Relaxed crystal structures

Tb2Mn2O7 (Fd-3m), relaxed in r2SCAN+U:
{"group": "Fd-3m", "origin": 2, "cell": {"a": 9.945}, "sites": [["Tb", "16d", 0.5, 0.5, 0.5], ["Mn", "16c", 0, 0, 0], ["O", "48f", 0.3278, 0.125, 0.125], ["O", "8b", 0.375, 0.375, 0.375]]}

Ca2MnO3 (Fddd), relaxed in r2SCAN+U:
{"group": "Fddd", "origin": 2, "cell": {"a": 6.605, "b": 9.348, "c": 19.882}, "sites": [["Mn", "16g", 0.125, 0.125, 0.708], ["Ca", "16g", 0.125, 0.125, 0.0407], ["Ca", "16g", 0.125, 0.125, 0.8735], ["O", "16e", 0.8669, 0.125, 0.125], ["O", "32h", 0.6288, 0.3701, 0.0397]]}

Ca2MnO3 (Fddd), relaxed in HSE06:
{"group": "Fddd", "origin": 2, "cell": {"a": 6.607, "b": 9.337, "c": 19.854}, "sites": [["Mn", "16g", 0.125, 0.125, 0.7079], ["Ca", "16g", 0.125, 0.125, 0.0405], ["Ca", "16g", 0.125, 0.125, 0.8734], ["O", "16e", 0.8667, 0.125, 0.125], ["O", "32h", 0.629, 0.3699, 0.0397]]}

K4Mn3O8 (Pn-3m), relaxed in r2SCAN+U:
{"group": "Pn-3m", "origin": 1, "cell": {"a": 9.73}, "sites": [["K", "12f", 0.25, 0, 0.5], ["K", "4c", 0.75, 0.75, 0.75], ["Mn", "4b", 0.25, 0.25, 0.25], ["Mn", "8e", 0.1055, 0.1055, 0.1055], ["O", "8e", 0.9061, 0.9061, 0.9061], ["O", "24k", 0.1154, 0.1154, 0.2985]]}

Ag2MnO3 (R-3m), relaxed in r2SCAN+U:
{"group": "R-3m", "cell": {"a": 15.37, "c": 7.302}, "sites": [["Ag", "18f", 0.1784, 0, 0], ["Ag", "18h", 0.7859, 0.2141, 0.0231], ["Mn", "18f", 0.401, 0, 0], ["O", "18h", 0.5301, 0.4699, 0.1309], ["O", "18g", 0.3813, 0, 0.5], ["O", "18g", 0.2232, 0, 0.5]]}

Na2MnO3 (Fddd), relaxed in r2SCAN+U:
{"group": "Fddd", "origin": 2, "cell": {"a": 6.307, "b": 8.669, "c": 17.863}, "sites": [["Mn", "16g", 0.125, 0.125, 0.7092], ["Na", "16g", 0.125, 0.125, 0.0478], ["Na", "16g", 0.125, 0.125, 0.8807], ["O", "16e", 0.8202, 0.125, 0.125], ["O", "32h", 0.6473, 0.3502, 0.0315]]}

Na23Tb3Mn10O36 (P1), relaxed in r2SCAN+U:
{"group": "P1", "cell": {"a": 6.458, "b": 10.153, "c": 13.661, "alpha": 115.04, "beta": 75.98, "gamma": 90.14}, "sites": [["Tb", "1a", 0.969, 0.187, 0.062], ["Tb", "1a", 0.0301, 0.8198, 0.9388], ["Tb", "1a", 0.5273, 0.8402, 0.9457], ["Mn", "1a", 0.2999, 0.1773, 0.3945], ["Mn", "1a", 0.6402, 0.1701, 0.7193], ["Mn", "1a", 0.3647, 0.8428, 0.2846], ["Mn", "1a", 0.6869, 0.8368, 0.6076], ["Mn", "1a", 0.5977, 0.3466, 0.2874], ["Mn", "1a", 0.9402, 0.3319, 0.6081], ["Mn", "1a", 0.2902, 0.3408, 0.9421], ["Mn", "1a", 0.233, 0.6666, 0.0607], ["Mn", "1a", 0.5496, 0.6757, 0.3927], ["Mn", "1a", 0.8815, 0.6615, 0.7124], ["Na", "1a", 0.472, 0.1801, 0.0599], ["Na", "1a", 0.7942, 0.1666, 0.3928], ["Na", "1a", 0.1465, 0.1593, 0.7143], ["Na", "1a", 0.8665, 0.8511, 0.2866], ["Na", "1a", 0.1808, 0.8447, 0.61], ["Na", "1a", 0.1041, 0.358, 0.2937], ["Na", "1a", 0.4412, 0.3434, 0.6134], ["Na", "1a", 0.7784, 0.3519, 0.9407], ["Na", "1a", 0.7239, 0.6546, 0.0665], ["Na", "1a", 0.0542, 0.6658, 0.3882], ["Na", "1a", 0.3916, 0.6489, 0.7012], ["Na", "1a", 0.162, 0.0173, 0.1784], ["Na", "1a", 0.6623, 0.0083, 0.1764], ["Na", "1a", -0.0006, -0.0032, 0.4978], ["Na", "1a", 0.496, 0.0162, 0.5047], ["Na", "1a", 0.8338, 0.0136, 0.8299], ["Na", "1a", 0.3346, 0.0043, 0.8262], ["Na", "1a", 0.9176, 0.5268, 0.1768], ["Na", "1a", 0.4177, 0.5054, 0.1708], ["Na", "1a", 0.743, 0.4913, 0.4943], ["Na", "1a", 0.2358, 0.5164, 0.5061], ["Na", "1a", 0.588, 0.4946, 0.8276], ["Na", "1a", 0.0903, 0.4781, 0.8241], ["O", "1a", 0.2412, -0.0016, -0.0037], ["O", "1a", 0.7604, -0.001, 0.0008], ["O", "1a", 0.1445, 0.0049, 0.3361], ["O", "1a", 0.523, 0.0091, 0.3388], ["O", "1a", 0.8546, -0.0012, 0.6629], ["O", "1a", 0.4738, 0.003, 0.6639], ["O", "1a", 0.7664, 0.5138, 0.3389], ["O", "1a", 0.3785, 0.5174, 0.3441], ["O", "1a", 0.0999, 0.4997, 0.6643], ["O", "1a", 0.7188, 0.4941, 0.6582], ["O", "1a", 0.4583, 0.505, 0.0005], ["O", "1a", 0.0679, 0.5068, 0.0015], ["O", "1a", 0.1987, 0.1925, 0.5468], ["O", "1a", 0.0419, 0.3148, 0.4561], ["O", "1a", 0.3907, 0.2005, 0.2549], ["O", "1a", 0.4976, 0.3236, 0.4303], ["O", "1a", 0.5461, 0.193, 0.8743], ["O", "1a", 0.3906, 0.3125, 0.781], ["O", "1a", 0.733, 0.1882, 0.5771], ["O", "1a", 0.853, 0.3088, 0.7475], ["O", "1a", 0.8465, 0.2098, 0.2391], ["O", "1a", 0.6765, 0.3434, 0.1433], ["O", "1a", 0.0832, 0.2051, 0.8992], ["O", "1a", 0.2124, 0.3401, 0.0853], ["O", "1a", 0.3089, 0.823, 0.4221], ["O", "1a", 0.604, 0.7007, 0.2543], ["O", "1a", 0.4319, 0.818, 0.1155], ["O", "1a", 0.1805, 0.6964, 0.2166], ["O", "1a", 0.6313, 0.812, 0.7586], ["O", "1a", 0.9199, 0.6877, 0.5755], ["O", "1a", 0.7456, 0.8193, 0.4579], ["O", "1a", 0.4931, 0.6962, 0.5455], ["O", "1a", 0.9891, 0.8049, 0.1021], ["O", "1a", 0.3065, 0.6682, 0.9112], ["O", "1a", 0.0767, 0.8, 0.7634], ["O", "1a", 0.8066, 0.6664, 0.8628]]}

Na23Tb3Mn10O36 (P1), relaxed in r2SCAN+U:
{"group": "P1", "cell": {"a": 6.44, "b": 10.149, "c": 13.514, "alpha": 114.75, "beta": 77.75, "gamma": 89.11}, "sites": [["Tb", "1a", 0.975, 0.163, 0.052], ["Tb", "1a", 0.5974, 0.3374, 0.2883], ["Tb", "1a", 0.4726, 0.1414, 0.0466], ["Mn", "1a", 0.2789, 0.1623, 0.3944], ["Mn", "1a", 0.6439, 0.165, 0.7194], ["Mn", "1a", 0.3514, 0.8348, 0.2792], ["Mn", "1a", 0.6922, 0.834, 0.6097], ["Mn", "1a", 0.0314, 0.8124, 0.9358], ["Mn", "1a", 0.9345, 0.3307, 0.6107], ["Mn", "1a", 0.2908, 0.332, 0.937], ["Mn", "1a", 0.2245, 0.6625, 0.0536], ["Mn", "1a", 0.5472, 0.6807, 0.3934], ["Mn", "1a", 0.8857, 0.6631, 0.7197], ["Na", "1a", 0.5293, 0.8134, 0.9376], ["Na", "1a", 0.7918, 0.1522, 0.39], ["Na", "1a", 0.1479, 0.1555, 0.7133], ["Na", "1a", 0.8536, 0.8431, 0.2838], ["Na", "1a", 0.1894, 0.8425, 0.6091], ["Na", "1a", 0.0965, 0.3532, 0.2937], ["Na", "1a", 0.4295, 0.3404, 0.6171], ["Na", "1a", 0.7843, 0.3445, 0.939], ["Na", "1a", 0.7204, 0.6525, 0.0523], ["Na", "1a", 0.0493, 0.6714, 0.3891], ["Na", "1a", 0.3908, 0.6514, 0.7142], ["Na", "1a", 0.151, -0.0066, 0.1694], ["Na", "1a", 0.6685, -0.0236, 0.1636], ["Na", "1a", -0.0091, -0.01, 0.4977], ["Na", "1a", 0.4913, 0.0151, 0.5043], ["Na", "1a", 0.8428, -0.0048, 0.8255], ["Na", "1a", 0.336, -0.0229, 0.818], ["Na", "1a", 0.916, 0.5165, 0.1701], ["Na", "1a", 0.4136, 0.5048, 0.1674], ["Na", "1a", 0.7494, 0.5008, 0.5008], ["Na", "1a", 0.2321, 0.5132, 0.5077], ["Na", "1a", 0.5854, 0.5039, 0.832], ["Na", "1a", 0.0867, 0.4793, 0.8257], ["O", "1a", 0.2269, 0.9701, 0.985], ["O", "1a", 0.7781, 0.9762, 0.9903], ["O", "1a", 0.1223, -0.0054, 0.3347], ["O", "1a", 0.5081, 0.0013, 0.3343], ["O", "1a", 0.86, -0.0007, 0.6654], ["O", "1a", 0.477, 0.0021, 0.6656], ["O", "1a", 0.7825, 0.5302, 0.341], ["O", "1a", 0.3605, 0.5352, 0.3498], ["O", "1a", 0.101, 0.494, 0.6649], ["O", "1a", 0.7189, 0.4981, 0.6649], ["O", "1a", 0.4502, 0.5031, -0.0033], ["O", "1a", 0.0656, 0.4945, -0.0031], ["O", "1a", 0.185, 0.1824, 0.5461], ["O", "1a", 0.0265, 0.3102, 0.4569], ["O", "1a", 0.3701, 0.169, 0.2282], ["O", "1a", 0.4709, 0.3007, 0.4385], ["O", "1a", 0.545, 0.1807, 0.8803], ["O", "1a", 0.3934, 0.311, 0.7833], ["O", "1a", 0.7246, 0.187, 0.5813], ["O", "1a", 0.8508, 0.3088, 0.7514], ["O", "1a", 0.8835, 0.178, 0.2224], ["O", "1a", 0.6782, 0.3123, 0.1061], ["O", "1a", 0.0976, 0.1935, 0.8927], ["O", "1a", 0.2246, 0.3198, 0.0816], ["O", "1a", 0.3064, 0.8258, 0.4227], ["O", "1a", 0.5951, 0.6968, 0.2502], ["O", "1a", 0.4124, 0.8074, 0.1195], ["O", "1a", 0.1613, 0.6888, 0.2091], ["O", "1a", 0.6458, 0.8072, 0.7515], ["O", "1a", 0.9335, 0.6894, 0.5812], ["O", "1a", 0.7405, 0.8251, 0.4608], ["O", "1a", 0.4986, 0.6957, 0.5482], ["O", "1a", 0.9801, 0.8006, 0.0786], ["O", "1a", 0.2651, 0.6729, 0.9062], ["O", "1a", 0.0811, 0.8015, 0.7839], ["O", "1a", 0.8416, 0.6735, 0.8725]]}

PbMnO3 (R-3m), relaxed in r2SCAN+U:
{"group": "R-3m", "cell": {"a": 14.302, "c": 6.812}, "sites": [["Pb", "18h", 0.763, 0.237, 0.1153], ["Mn", "18f", 0.4032, 0, 0], ["O", "18h", 0.5317, 0.4683, 0.1422], ["O", "18g", 0.3919, 0, 0.5], ["O", "18g", 0.2112, 0, 0.5]]}

Na23Tb3Mn10O36 (P1), relaxed in r2SCAN+U:
{"group": "P1", "cell": {"a": 6.454, "b": 10.762, "c": 13.895, "alpha": 119.08, "beta": 73.44, "gamma": 108.88}, "sites": [["Tb", "1a", 0.062, 0.187, 0.062], ["Tb", "1a", 0.9459, 0.8265, 0.941], ["Tb", "1a", 0.4485, 0.8401, 0.9469], ["Mn", "1a", 0.3932, 0.1777, 0.3953], ["Mn", "1a", 0.7328, 0.1763, 0.7208], ["Mn", "1a", 0.2741, 0.8442, 0.2848], ["Mn", "1a", 0.6259, 0.843, 0.6106], ["Mn", "1a", 0.7743, 0.3484, 0.2893], ["Mn", "1a", 0.1216, 0.3374, 0.61], ["Mn", "1a", 0.457, 0.3447, 0.9422], ["Mn", "1a", 0.2408, 0.6658, 0.7135], ["Mn", "1a", 0.8907, 0.6773, 0.3937], ["Mn", "1a", 0.5466, 0.6688, 0.0619], ["Na", "1a", 0.5634, 0.1835, 0.0599], ["Na", "1a", 0.8848, 0.1704, 0.3945], ["Na", "1a", 0.2343, 0.1653, 0.716], ["Na", "1a", 0.7737, 0.8502, 0.2857], ["Na", "1a", 0.1304, 0.8468, 0.6121], ["Na", "1a", 0.2875, 0.358, 0.2932], ["Na", "1a", 0.6211, 0.3464, 0.614], ["Na", "1a", 0.9562, 0.3552, 0.9418], ["Na", "1a", 0.7374, 0.656, 0.703], ["Na", "1a", 0.3912, 0.6705, 0.3905], ["Na", "1a", 0.0387, 0.6598, 0.0694], ["Na", "1a", 0.167, 0.0228, 0.1834], ["Na", "1a", 0.6648, 0.0121, 0.1772], ["Na", "1a", 0.006, 0.0089, 0.5023], ["Na", "1a", 0.5073, 0.0106, 0.5028], ["Na", "1a", 0.8517, 0.0221, 0.8302], ["Na", "1a", 0.3478, 0.01, 0.8289], ["Na", "1a", 0.1657, 0.5142, 0.1747], ["Na", "1a", 0.6664, 0.5143, 0.1729], ["Na", "1a", 0.0088, 0.5034, 0.4998], ["Na", "1a", 0.5083, 0.508, 0.5021], ["Na", "1a", 0.8423, 0.5006, 0.829], ["Na", "1a", 0.3359, 0.4858, 0.8265], ["O", "1a", 0.2388, 0.0019, 0.0109], ["O", "1a", 0.7666, 0.0008, -0.0117], ["O", "1a", 0.1445, 0.009, 0.3363], ["O", "1a", 0.5229, 0.008, 0.341], ["O", "1a", 0.8671, 0.0069, 0.6677], ["O", "1a", 0.488, 0.0062, 0.6623], ["O", "1a", 0.0247, 0.5152, 0.3446], ["O", "1a", 0.6417, 0.5189, 0.3413], ["O", "1a", 0.3728, 0.4991, 0.664], ["O", "1a", 0.9917, 0.5041, 0.6605], ["O", "1a", 0.6995, 0.5135, 0.0032], ["O", "1a", 0.3043, 0.5041, 0.0009], ["O", "1a", 0.3036, 0.1947, 0.5465], ["O", "1a", 0.2073, 0.3176, 0.4586], ["O", "1a", 0.4952, 0.2028, 0.2583], ["O", "1a", 0.6677, 0.322, 0.4287], ["O", "1a", 0.6451, 0.2004, 0.8748], ["O", "1a", 0.5529, 0.3181, 0.783], ["O", "1a", 0.8369, 0.1966, 0.5813], ["O", "1a", 0.0148, 0.3149, 0.7487], ["O", "1a", 0.9558, 0.2115, 0.2383], ["O", "1a", 0.845, 0.3434, 0.1456], ["O", "1a", 0.1863, 0.205, 0.8998], ["O", "1a", 0.383, 0.341, 0.0833], ["O", "1a", 0.7062, 0.8226, 0.4611], ["O", "1a", 0.8101, 0.7008, 0.546], ["O", "1a", 0.5181, 0.8163, 0.7583], ["O", "1a", 0.3495, 0.6951, 0.5798], ["O", "1a", 0.3656, 0.8187, 0.118], ["O", "1a", 0.454, 0.6984, 0.2163], ["O", "1a", 0.1793, 0.8217, 0.4201], ["O", "1a", 0.9929, 0.7027, 0.2562], ["O", "1a", 0.0623, 0.8029, 0.7664], ["O", "1a", 0.1692, 0.6708, 0.8635], ["O", "1a", 0.8153, 0.8089, 0.1022], ["O", "1a", 0.6201, 0.6724, 0.9141]]}

Na23Tb3Mn10O36 (C2), relaxed in r2SCAN+U:
{"group": "C2", "cell": {"a": 6.44, "b": 18.287, "c": 13.67, "beta": 103.21}, "sites": [["Tb", "2a", 0, 0.092, 0], ["Tb", "2a", 0, 0.9111, 0], ["Tb", "2a", 0, 0.4206, 0], ["Mn", "4c", 0.837, 0.1709, 0.1761], ["Mn", "4c", 0.3468, 0.8341, 0.1769], ["Mn", "4c", 0.6703, 0.0886, 0.338], ["Mn", "4c", 0.6766, 0.9206, 0.3388], ["Mn", "2b", 0, 0.6695, 0.5], ["Mn", "2b", 0, 0.8369, 0.5], ["Na", "2a", 0, 0.5891, 0], ["Na", "2a", 0, 0.2514, 0], ["Na", "2a", 0, 0.7474, 0], ["Na", "4c", 0.3437, 0.1769, 0.1799], ["Na", "4c", 0.8492, 0.8282, 0.1849], ["Na", "4c", 0.3397, 0.0087, 0.1749], ["Na", "4c", 0.8409, 0.0028, 0.176], ["Na", "4c", 0.1683, 0.083, 0.339], ["Na", "4c", 0.1783, 0.9249, 0.3381], ["Na", "4c", 0.1704, 0.2471, 0.3385], ["Na", "4c", 0.6744, 0.2589, 0.3393], ["Na", "2b", 0, 0.1752, 0.5], ["Na", "2b", 0, 0.3322, 0.5], ["Na", "2b", 0, 0.0095, 0.5], ["Na", "2b", 0, 0.4999, 0.5], ["O", "4c", 0.2392, -0.0004, -0.0028], ["O", "4c", 0.7629, 0.1681, 0.0342], ["O", "4c", 0.2756, 0.8356, 0.0283], ["O", "4c", 0.0378, 0.2515, 0.1758], ["O", "4c", 0.6471, 0.2556, 0.1766], ["O", "4c", 0.0578, 0.1013, 0.17], ["O", "4c", 0.6177, 0.0987, 0.1928], ["O", "4c", 0.123, 0.9044, 0.1692], ["O", "4c", 0.578, 0.9089, 0.179], ["O", "4c", 0.8632, 0.0038, 0.3383], ["O", "4c", 0.4826, 0.0023, 0.337], ["O", "4c", 0.4532, 0.1598, 0.3545], ["O", "4c", 0.8834, 0.16, 0.3258], ["O", "4c", 0.9087, 0.848, 0.3545], ["O", "4c", 0.4493, 0.8473, 0.322], ["O", "4c", 0.6915, 0.2547, 0.5004], ["O", "4c", 0.7167, 0.0982, 0.4855], ["O", "4c", 0.7649, 0.9104, 0.4828]]}
